Relaxed crystal structures

Te2BrCl (C2/m), relaxed in r2SCAN+rVV10:
{"group": "C2/m", "cell": {"a": 14.374, "b": 4.089, "c": 10.879, "beta": 127.8}, "sites": [["Te", "4i", 0.0759, 0, 0.3449], ["Te", "4i", 0.3028, 0, 0.6976], ["Br", "4i", 0.3464, 0, 0.3068], ["Cl", "4i", 0.0923, 0, 0.9286]]}
